Relaxed structures from a DFT study of S on Al's site at the 1/2⟨110⟩ edge dislocation in Al (Fm-3m)

They can include metastable forms and reference structures, such as a clean host or a free molecule. Learned potentials proposed many of the starting structures, and made any amorphous part.

The defect in the dipole's cell (Al743S), relaxed in PBEsol with the first 506 atoms held:
744
Lattice="44.2214 0 0 0.0733 27.8419 2.4589 0 0 9.8355" pbc="T T T"
Al 5.705 1.381 0.748
Al 17.616 1.38 0.744
Al 8.663 1.494 0.717
Al 11.652 1.538 0.703
Al 14.649 1.497 0.713
Al 23.516 1.069 0.798
Al 44.054 1.094 0.795
Al 2.763 1.239 0.775
Al 20.571 1.227 0.774
Al 29.549 7.71 0.784
Al 32.38 7.662 0.786
Al 35.214 7.672 0.785
Al 38.047 7.735 0.78
Al 26.724 7.805 0.781
Al 40.875 7.838 0.775
Al 23.913 7.932 0.781
Al 43.688 7.966 0.775
Al 2.254 8.104 0.787
Al 21.132 8.079 0.795
Al 18.395 8.247 0.841
Al 4.997 8.258 0.827
Al 7.69 8.405 0.917
Al 15.707 8.394 0.939
Al 10.361 8.413 1.019
Al 13.035 8.398 1.031
Al 7.086 3.719 1.524
Al 16.238 3.718 1.517
Al 10.112 3.793 1.476
Al 13.195 3.79 1.47
Al 25.085 3.265 1.61
Al 42.499 3.298 1.605
Al 1.188 3.435 1.587
Al 22.164 3.411 1.589
Al 4.118 3.578 1.564
Al 19.221 3.568 1.561
Al 30.992 10.008 1.591
Al 33.796 9.988 1.591
Al 36.602 10.023 1.591
Al 28.193 10.083 1.593
Al 39.405 10.11 1.591
Al 25.406 10.202 1.598
Al 42.198 10.234 1.595
Al 0.751 10.38 1.605
Al 22.637 10.352 1.61
Al 3.505 10.539 1.625
Al 19.889 10.521 1.634
Al 22.864 17.443 1.628
Al 0.529 17.454 1.637
Al 3.306 17.599 1.646
Al 20.097 17.596 1.641
Al 6.101 17.719 1.649
Al 17.312 17.719 1.646
Al 8.904 17.8 1.65
Al 11.71 17.828 1.65
Al 14.514 17.8 1.649
Al 6.241 10.697 1.658
Al 17.155 10.689 1.668
Al 8.977 10.79 1.696
Al 11.7 10.8 1.716
Al 14.421 10.78 1.704
Al 11.655 6.036 2.095
Al 8.524 6.027 2.199
Al 14.783 6.018 2.173
Al 5.454 5.922 2.335
Al 17.883 5.912 2.322
Al 32.364 5.342 2.441
Al 29.497 5.393 2.436
Al 35.23 5.352 2.439
Al 38.097 5.42 2.431
Al 26.625 5.492 2.425
Al 40.967 5.527 2.42
Al 23.745 5.62 2.411
Al 43.842 5.652 2.407
Al 2.512 5.784 2.388
Al 20.845 5.761 2.386
Al 26.855 12.482 2.41
Al 40.745 12.508 2.413
Al 24.095 12.63 2.425
Al 43.51 12.657 2.426
Al 2.047 12.819 2.445
Al 21.346 12.799 2.448
Al 1.468 26.739 2.443
Al 22.008 26.727 2.445
Al 4.394 26.88 2.424
Al 19.069 26.879 2.423
Al 7.321 27.003 2.404
Al 16.133 27.007 2.401
Al 4.802 12.976 2.467
Al 18.598 12.964 2.473
Al 7.563 13.094 2.491
Al 10.326 13.146 2.512
Al 13.083 13.143 2.515
Al 15.841 13.085 2.497
Al 1.818 19.867 2.466
Al 21.592 19.866 2.459
Al 4.633 19.992 2.464
Al 18.784 19.995 2.46
Al 7.463 20.091 2.46
Al 10.297 20.148 2.455
Al 13.13 20.15 2.454
Al 15.961 20.096 2.456
Al 22.045 1.147 3.245
Al 1.297 1.166 3.244
Al 4.233 1.311 3.221
Al 19.095 1.305 3.219
Al 7.181 1.444 3.191
Al 16.135 1.446 3.186
Al 10.153 1.526 3.166
Al 13.155 1.528 3.164
Al 30.964 7.679 3.245
Al 33.797 7.66 3.245
Al 36.631 7.697 3.241
Al 28.135 7.753 3.241
Al 39.463 7.782 3.236
Al 25.316 7.866 3.239
Al 42.284 7.9 3.233
Al 0.865 8.034 3.237
Al 22.517 8.003 3.244
Al 3.632 8.179 3.261
Al 19.757 8.16 3.271
Al 6.349 8.34 3.325
Al 17.047 8.333 3.343
Al 0.611 15.098 3.266
Al 22.78 15.08 3.26
Al 20.027 15.244 3.281
Al 3.373 15.255 3.282
Al 6.145 15.385 3.292
Al 17.263 15.379 3.293
Al 8.927 15.467 3.3
Al 11.709 15.494 3.305
Al 14.488 15.464 3.302
Al 3.112 22.243 3.283
Al 20.329 22.245 3.282
Al 5.983 22.359 3.272
Al 8.851 22.444 3.263
Al 14.583 22.448 3.261
Al 17.453 22.364 3.269
Al 11.717 22.477 3.258
Al 9.027 8.428 3.433
Al 11.697 8.394 3.499
Al 14.37 8.41 3.452
Al 11.652 3.796 3.923
Al 2.65 3.506 4.036
Al 20.697 3.488 4.035
Al 17.735 3.647 4
Al 5.596 3.651 4.005
Al 8.59 3.769 3.958
Al 14.726 3.768 3.95
Al 32.394 9.991 4.05
Al 35.199 9.999 4.049
Al 38.005 10.061 4.05
Al 26.541 3.199 4.078
Al 41.047 3.233 4.072
Al 23.627 3.337 4.059
Al 43.952 3.366 4.055
Al 29.592 10.04 4.051
Al 26.798 10.138 4.054
Al 40.803 10.168 4.051
Al 24.019 10.274 4.062
Al 43.587 10.305 4.057
Al 21.261 10.434 4.079
Al 2.13 10.458 4.072
Al 4.874 10.62 4.099
Al 18.521 10.609 4.109
Al 15.787 10.747 4.146
Al 7.609 10.757 4.136
Al 1.915 17.529 4.102
Al 21.483 17.522 4.095
Al 4.702 17.663 4.107
Al 18.706 17.662 4.103
Al 7.502 17.765 4.108
Al 10.307 17.821 4.109
Al 13.113 17.821 4.108
Al 15.914 17.766 4.107
Al 1.567 24.467 4.101
Al 21.895 24.46 4.102
Al 4.472 24.598 4.084
Al 18.979 24.6 4.082
Al 7.372 24.71 4.068
Al 16.072 24.715 4.065
Al 10.271 24.779 4.057
Al 13.17 24.782 4.056
Al 10.341 10.801 4.169
Al 13.059 10.794 4.173
Al 10.096 6.039 4.586
Al 13.213 6.032 4.57
Al 6.968 5.985 4.738
Al 16.353 5.978 4.715
Al 19.376 5.836 4.822
Al 3.973 5.853 4.828
Al 11.724 27.094 4.846
Al 33.797 5.339 4.899
Al 28.062 5.438 4.89
Al 30.931 5.361 4.898
Al 36.663 5.38 4.894
Al 39.532 5.47 4.885
Al 25.187 5.554 4.878
Al 42.403 5.588 4.873
Al 1.063 5.718 4.858
Al 22.299 5.689 4.859
Al 25.473 12.552 4.875
Al 42.129 12.58 4.878
Al 0.669 12.738 4.894
Al 22.72 12.714 4.894
Al 3.424 12.899 4.914
Al 19.973 12.884 4.919
Al 6.181 13.042 4.938
Al 17.221 13.032 4.944
Al 3.223 19.931 4.925
Al 20.191 19.933 4.919
Al 6.047 20.046 4.921
Al 17.374 20.05 4.917
Al 8.88 20.126 4.916
Al 14.546 20.129 4.914
Al 11.713 20.156 4.913
Al 23.481 26.648 4.915
Al 44.226 26.667 4.911
Al 2.931 26.811 4.892
Al 20.538 26.804 4.893
Al 5.857 26.946 4.872
Al 17.601 26.947 4.871
Al 8.787 27.05 4.854
Al 14.664 27.054 4.852
Al 8.945 13.128 4.961
Al 14.462 13.121 4.967
Al 11.705 13.151 4.976
Al 8.663 1.494 5.635
Al 11.652 1.538 5.621
Al 14.649 1.497 5.631
Al 23.516 1.069 5.716
Al 44.054 1.094 5.713
Al 2.763 1.239 5.692
Al 20.571 1.227 5.692
Al 5.705 1.381 5.666
Al 17.616 1.38 5.662
Al 29.549 7.71 5.702
Al 32.38 7.662 5.704
Al 35.214 7.672 5.702
Al 38.047 7.735 5.698
Al 26.724 7.805 5.698
Al 40.875 7.838 5.693
Al 23.913 7.932 5.698
Al 43.688 7.966 5.693
Al 2.254 8.104 5.704
Al 21.132 8.079 5.712
Al 4.997 8.258 5.745
Al 24.154 14.994 5.707
Al 43.454 15.017 5.716
Al 1.99 15.178 5.734
Al 21.405 15.164 5.73
Al 4.758 15.325 5.746
Al 18.647 15.317 5.747
Al 1.674 22.179 5.749
Al 21.772 22.178 5.749
Al 4.548 22.304 5.736
Al 18.89 22.308 5.734
Al 7.418 22.407 5.726
Al 16.018 22.412 5.723
Al 10.284 22.468 5.719
Al 13.15 22.47 5.718
Al 18.395 8.247 5.759
Al 7.69 8.405 5.835
Al 7.536 15.433 5.756
Al 15.876 15.428 5.757
Al 10.318 15.488 5.762
Al 13.099 15.486 5.763
Al 10.361 8.413 5.937
Al 13.035 8.397 5.948
Al 15.707 8.394 5.856
Al 7.086 3.719 6.442
Al 16.238 3.718 6.435
Al 10.112 3.792 6.393
Al 13.195 3.789 6.388
Al 25.085 3.265 6.528
Al 42.499 3.298 6.522
Al 1.188 3.435 6.505
Al 22.164 3.411 6.507
Al 4.118 3.578 6.481
Al 19.221 3.568 6.479
Al 30.992 10.008 6.509
Al 33.796 9.988 6.508
Al 36.602 10.023 6.508
Al 28.193 10.083 6.511
Al 39.405 10.11 6.509
Al 25.406 10.202 6.516
Al 42.198 10.234 6.512
Al 0.751 10.38 6.522
Al 22.637 10.352 6.528
Al 3.505 10.539 6.543
Al 22.864 17.443 6.545
Al 20.435 24.532 6.55
Al 5.922 24.658 6.534
Al 17.525 24.662 6.532
Al 8.822 24.752 6.52
Al 11.72 24.79 6.514
Al 14.621 24.756 6.518
Al 19.889 10.521 6.552
Al 6.241 10.697 6.576
Al 17.155 10.689 6.586
Al 8.977 10.79 6.614
Al 11.7 10.8 6.634
Al 14.421 10.78 6.622
Al 0.529 17.454 6.555
Al 3.306 17.599 6.564
Al 20.097 17.596 6.559
Al 6.101 17.719 6.567
Al 17.312 17.719 6.564
Al 8.904 17.8 6.567
Al 11.71 17.828 6.567
Al 14.514 17.8 6.566
Al 3.02 24.534 6.551
Al 11.655 6.036 7.013
Al 8.525 6.027 7.116
Al 14.782 6.018 7.09
Al 17.883 5.912 7.24
Al 38.097 5.42 7.349
Al 26.625 5.492 7.343
Al 40.967 5.527 7.338
Al 23.745 5.62 7.328
Al 43.842 5.652 7.325
Al 2.512 5.784 7.306
Al 20.845 5.761 7.304
Al 5.454 5.922 7.253
Al 26.855 12.481 7.327
Al 40.745 12.508 7.331
Al 24.095 12.63 7.343
Al 43.51 12.657 7.344
Al 4.394 26.88 7.342
Al 19.069 26.879 7.341
Al 7.321 27.003 7.321
Al 16.133 27.007 7.319
Al 10.255 27.081 7.307
Al 13.195 27.084 7.307
Al 32.364 5.342 7.358
Al 29.497 5.393 7.354
Al 35.23 5.352 7.356
Al 2.047 12.819 7.362
Al 21.346 12.799 7.365
Al 4.802 12.976 7.385
Al 18.598 12.964 7.391
Al 7.563 13.094 7.408
Al 10.326 13.146 7.43
Al 13.083 13.143 7.433
Al 15.841 13.085 7.415
Al 1.818 19.867 7.383
Al 21.592 19.866 7.376
Al 4.633 19.992 7.382
Al 18.784 19.995 7.377
Al 7.463 20.091 7.377
Al 10.297 20.148 7.373
Al 13.13 20.15 7.372
Al 15.961 20.096 7.374
Al 1.468 26.739 7.361
Al 22.008 26.727 7.363
Al 4.233 1.311 8.139
Al 19.095 1.305 8.136
Al 7.181 1.444 8.108
Al 16.135 1.446 8.104
Al 10.153 1.526 8.083
Al 13.154 1.528 8.081
Al 22.045 1.147 8.163
Al 1.297 1.166 8.161
Al 30.964 7.68 8.162
Al 33.797 7.66 8.162
Al 36.631 7.697 8.159
Al 28.135 7.753 8.158
Al 39.463 7.782 8.153
Al 25.316 7.866 8.156
Al 42.284 7.9 8.15
Al 0.865 8.034 8.155
Al 22.518 8.003 8.161
Al 3.632 8.179 8.178
Al 19.757 8.159 8.188
Al 6.349 8.34 8.242
Al 0.611 15.098 8.184
Al 22.78 15.08 8.178
Al 20.027 15.244 8.198
Al 3.373 15.255 8.199
Al 6.145 15.385 8.21
Al 17.263 15.379 8.211
Al 8.927 15.467 8.218
Al 11.709 15.494 8.223
Al 14.488 15.464 8.22
Al 3.112 22.243 8.201
Al 20.329 22.245 8.2
Al 5.983 22.359 8.19
Al 8.851 22.444 8.18
Al 14.583 22.448 8.178
Al 17.453 22.364 8.187
Al 11.717 22.477 8.176
Al 17.047 8.334 8.26
Al 9.026 8.428 8.35
Al 11.697 8.394 8.416
Al 14.37 8.41 8.369
Al 11.652 3.796 8.841
Al 17.735 3.647 8.917
Al 5.597 3.651 8.922
Al 8.59 3.769 8.875
Al 14.726 3.768 8.867
Al 26.541 3.199 8.996
Al 41.047 3.233 8.989
Al 23.627 3.337 8.976
Al 43.952 3.366 8.972
Al 2.649 3.506 8.953
Al 20.697 3.488 8.953
Al 29.592 10.04 8.968
Al 32.394 9.991 8.967
Al 35.199 9.999 8.967
Al 26.798 10.138 8.971
Al 38.005 10.061 8.967
Al 40.803 10.168 8.969
Al 24.019 10.274 8.979
Al 43.587 10.305 8.975
Al 21.261 10.434 8.996
Al 2.13 10.458 8.99
Al 4.874 10.62 9.017
Al 18.522 10.609 9.026
Al 1.915 17.529 9.019
Al 21.483 17.522 9.012
Al 4.702 17.663 9.024
Al 18.706 17.662 9.021
Al 7.502 17.765 9.025
Al 10.307 17.821 9.026
Al 13.113 17.821 9.025
Al 15.914 17.766 9.024
Al 1.567 24.467 9.018
Al 21.895 24.46 9.019
Al 4.472 24.598 9.001
Al 18.979 24.6 8.999
Al 7.372 24.71 8.985
Al 16.072 24.715 8.983
Al 10.271 24.779 8.975
Al 13.17 24.782 8.974
Al 15.787 10.747 9.063
Al 7.609 10.757 9.053
Al 10.341 10.801 9.086
Al 13.059 10.794 9.09
Al 10.095 6.039 9.503
Al 13.213 6.032 9.488
Al 16.352 5.978 9.631
Al 19.376 5.836 9.739
Al 3.973 5.853 9.745
Al 6.968 5.985 9.654
Al 33.797 5.339 9.816
Al 28.062 5.438 9.807
Al 30.931 5.361 9.815
Al 36.663 5.38 9.811
Al 39.532 5.47 9.802
Al 25.187 5.554 9.795
Al 42.403 5.588 9.79
Al 1.063 5.718 9.775
Al 22.299 5.689 9.777
Al 25.473 12.552 9.792
Al 42.129 12.58 9.795
Al 0.669 12.738 9.811
Al 22.72 12.714 9.812
Al 3.424 12.899 9.832
Al 19.973 12.884 9.837
Al 3.223 19.932 9.842
Al 20.191 19.933 9.836
Al 6.047 20.046 9.838
Al 17.374 20.05 9.834
Al 8.88 20.126 9.833
Al 14.546 20.129 9.831
Al 11.713 20.156 9.83
Al 23.481 26.648 9.833
Al 44.226 26.667 9.828
Al 2.931 26.811 9.81
Al 20.538 26.804 9.81
Al 5.857 26.946 9.79
Al 17.601 26.948 9.788
Al 8.787 27.05 9.771
Al 11.724 27.094 9.764
Al 14.664 27.054 9.77
Al 6.181 13.042 9.855
Al 17.221 13.032 9.861
Al 8.945 13.128 9.878
Al 14.462 13.122 9.884
Al 11.705 13.151 9.893
Al 24.154 14.994 10.624
Al 43.454 15.017 10.633
Al 21.405 15.164 10.648
Al 7.418 22.407 10.643
Al 16.018 22.412 10.64
Al 10.284 22.468 10.636
Al 13.15 22.47 10.635
Al 1.99 15.178 10.651
Al 4.758 15.325 10.664
Al 18.647 15.317 10.664
Al 7.536 15.433 10.673
Al 15.876 15.428 10.674
Al 10.318 15.488 10.68
Al 13.099 15.486 10.681
Al 1.674 22.179 10.666
Al 21.772 22.178 10.667
Al 4.548 22.304 10.654
Al 18.89 22.308 10.651
Al 17.525 24.662 11.449
Al 8.822 24.751 11.437
Al 11.72 24.79 11.431
Al 14.621 24.756 11.435
Al 3.02 24.534 11.468
Al 20.435 24.532 11.468
Al 5.922 24.658 11.452
Al 10.255 27.081 12.225
Al 13.195 27.084 12.224
Al 32.331 0.71 0.843
Al 35.26 0.722 0.841
Al 29.396 0.794 0.831
Al 38.192 0.822 0.824
Al 26.453 0.926 0.818
Al 41.127 0.957 0.811
Al 33.801 16.963 1.549
Al 30.902 3.049 1.634
Al 33.797 3.024 1.634
Al 27.998 3.139 1.625
Al 36.693 3.069 1.629
Al 39.594 3.171 1.618
Al 31.079 17.009 1.555
Al 36.527 17.016 1.57
Al 28.344 17.109 1.579
Al 39.263 17.136 1.596
Al 25.611 17.278 1.607
Al 41.997 17.3 1.621
Al 32.458 19.39 2.248
Al 29.787 19.384 2.345
Al 35.135 19.381 2.263
Al 32.406 12.318 2.401
Al 35.188 12.325 2.402
Al 29.625 12.373 2.402
Al 37.971 12.391 2.405
Al 37.811 19.406 2.381
Al 27.107 19.557 2.41
Al 40.504 19.583 2.432
Al 24.372 19.716 2.447
Al 43.251 19.73 2.458
Al 33.871 26.238 2.518
Al 30.891 26.287 2.499
Al 36.843 26.31 2.491
Al 27.903 26.433 2.489
Al 39.818 26.461 2.479
Al 24.947 26.577 2.466
Al 42.763 26.6 2.46
Al 33.799 14.648 3.205
Al 31.04 14.674 3.205
Al 36.559 14.686 3.213
Al 28.278 14.767 3.216
Al 39.323 14.788 3.227
Al 25.527 14.914 3.238
Al 42.078 14.938 3.248
Al 30.868 0.744 3.296
Al 33.797 0.718 3.292
Al 36.723 0.767 3.291
Al 27.923 0.858 3.285
Al 39.662 0.888 3.278
Al 24.982 0.998 3.267
Al 42.593 1.025 3.262
Al 26.106 21.967 3.322
Al 41.579 21.986 3.309
Al 0.244 22.114 3.294
Al 23.205 22.106 3.297
Al 29.053 21.825 3.392
Al 38.657 21.847 3.357
Al 35.516 21.758 3.524
Al 32.254 21.755 3.577
Al 29.71 17.044 4.03
Al 32.443 16.997 3.998
Al 35.16 17.003 4.004
Al 37.895 17.063 4.046
Al 32.351 3.027 4.094
Al 35.243 3.038 4.091
Al 29.451 3.088 4.088
Al 38.142 3.115 4.081
Al 26.98 17.194 4.055
Al 40.627 17.221 4.069
Al 24.242 17.362 4.078
Al 43.372 17.378 4.09
Al 39.953 24.198 4.139
Al 24.812 24.314 4.119
Al 42.882 24.334 4.113
Al 33.883 23.95 4.217
Al 30.75 24.032 4.184
Al 36.974 24.058 4.171
Al 27.754 24.171 4.152
Al 33.798 19.393 4.682
Al 31.14 19.36 4.751
Al 36.457 19.367 4.783
Al 28.464 19.473 4.84
Al 31.013 12.338 4.858
Al 33.797 12.312 4.86
Al 36.581 12.35 4.861
Al 28.237 12.421 4.865
Al 39.361 12.444 4.867
Al 39.141 19.505 4.866
Al 25.752 19.642 4.893
Al 41.867 19.662 4.908
Al 0.418 19.798 4.923
Al 22.989 19.791 4.914
Al 38.339 26.389 4.945
Al 26.423 26.504 4.937
Al 41.293 26.532 4.928
Al 32.373 26.247 4.967
Al 35.367 26.264 4.965
Al 29.388 26.361 4.956
Al 38.194 0.823 5.744
Al 26.453 0.926 5.735
Al 41.126 0.956 5.729
Al 32.417 14.649 5.656
Al 29.656 14.709 5.668
Al 35.181 14.653 5.661
Al 37.944 14.726 5.678
Al 26.901 14.837 5.686
Al 40.702 14.861 5.697
Al 32.329 0.725 5.76
Al 35.262 0.737 5.756
Al 29.394 0.796 5.75
Al 37.197 21.79 5.815
Al 27.566 21.901 5.809
Al 40.133 21.923 5.785
Al 24.649 22.038 5.767
Al 43.028 22.051 5.761
Al 30.535 21.778 5.855
Al 33.883 21.734 6.055
Al 33.8 16.974 6.447
Al 27.995 3.142 6.542
Al 36.693 3.07 6.549
Al 39.596 3.173 6.536
Al 31.076 17.002 6.475
Al 36.529 17.012 6.487
Al 28.347 17.118 6.501
Al 39.259 17.144 6.517
Al 25.613 17.279 6.526
Al 41.995 17.3 6.539
Al 33.797 3.025 6.556
Al 30.901 3.05 6.554
Al 29.25 24.104 6.633
Al 38.466 24.127 6.618
Al 26.279 24.244 6.593
Al 41.422 24.267 6.585
Al 0.118 24.402 6.568
Al 23.35 24.389 6.571
Al 32.294 23.969 6.658
Al 35.445 23.981 6.657
Al 32.481 19.342 7.17
Al 35.116 19.328 7.192
Al 32.404 12.315 7.316
Al 35.189 12.321 7.317
Al 29.624 12.372 7.32
Al 37.972 12.388 7.323
Al 29.808 19.409 7.252
Al 37.791 19.436 7.282
Al 27.115 19.558 7.33
Al 40.498 19.584 7.348
Al 24.375 19.717 7.365
Al 43.25 19.73 7.376
Al 30.878 26.302 7.429
Al 33.87 26.288 7.394
Al 36.854 26.324 7.423
Al 27.898 26.431 7.408
Al 39.822 26.459 7.398
Al 24.948 26.578 7.384
Al 42.764 26.601 7.378
Al 33.798 14.637 8.114
Al 31.035 14.671 8.12
Al 36.564 14.68 8.129
Al 28.276 14.768 8.136
Al 39.326 14.789 8.146
Al 33.796 0.719 8.224
Al 30.859 0.751 8.218
Al 36.731 0.772 8.213
Al 27.921 0.86 8.201
Al 39.662 0.889 8.194
Al 24.983 0.998 8.184
Al 42.592 1.026 8.18
Al 25.526 14.913 8.155
Al 42.079 14.937 8.166
Al 26.098 21.967 8.243
Al 41.587 21.986 8.232
Al 0.245 22.114 8.213
Al 23.204 22.106 8.215
Al 31.952 21.723 8.329
Al 35.778 21.712 8.302
Al 29.03 21.828 8.304
Al 38.688 21.849 8.271
Al 29.711 17.048 8.941
Al 32.441 16.972 8.923
Al 35.161 16.971 8.931
Al 32.349 3.029 9.017
Al 35.246 3.039 9.015
Al 29.449 3.091 9.007
Al 38.144 3.118 9.002
Al 37.895 17.067 8.955
Al 26.98 17.194 8.97
Al 40.625 17.22 8.986
Al 24.241 17.359 8.995
Al 43.371 17.377 9.007
Al 24.813 24.314 9.038
Al 42.882 24.334 9.033
Al 30.762 24.044 9.126
Al 33.869 24.094 9.05
Al 36.958 24.056 9.109
Al 27.759 24.171 9.067
Al 39.949 24.197 9.058
Al 36.47 19.347 9.709
Al 31.135 19.355 9.676
Al 33.801 19.352 9.663
Al 31.013 12.335 9.776
Al 33.797 12.314 9.777
Al 36.582 12.348 9.779
Al 28.237 12.423 9.782
Al 39.361 12.445 9.785
Al 28.464 19.471 9.755
Al 39.143 19.502 9.785
Al 25.749 19.638 9.808
Al 41.871 19.658 9.823
Al 0.421 19.798 9.84
Al 22.988 19.79 9.832
S 33.865 21.824 9.799
Al 41.297 26.532 9.847
Al 32.369 26.277 9.893
Al 35.367 26.29 9.888
Al 29.382 26.365 9.881
Al 38.341 26.388 9.871
Al 26.419 26.505 9.855
Al 32.417 14.646 10.579
Al 35.181 14.649 10.584
Al 29.657 14.714 10.585
Al 37.942 14.73 10.595
Al 26.901 14.834 10.603
Al 40.702 14.858 10.614
Al 27.586 21.893 10.725
Al 40.114 21.918 10.704
Al 24.653 22.036 10.686
Al 43.025 22.05 10.68
Al 37.124 21.771 10.845
Al 30.632 21.762 10.905
Al 29.238 24.096 11.547
Al 38.477 24.124 11.534
Al 26.284 24.239 11.507
Al 41.417 24.263 11.5
Al 0.117 24.4 11.484
Al 23.35 24.388 11.488
Al 32.329 23.951 11.591
Al 35.422 23.962 11.576
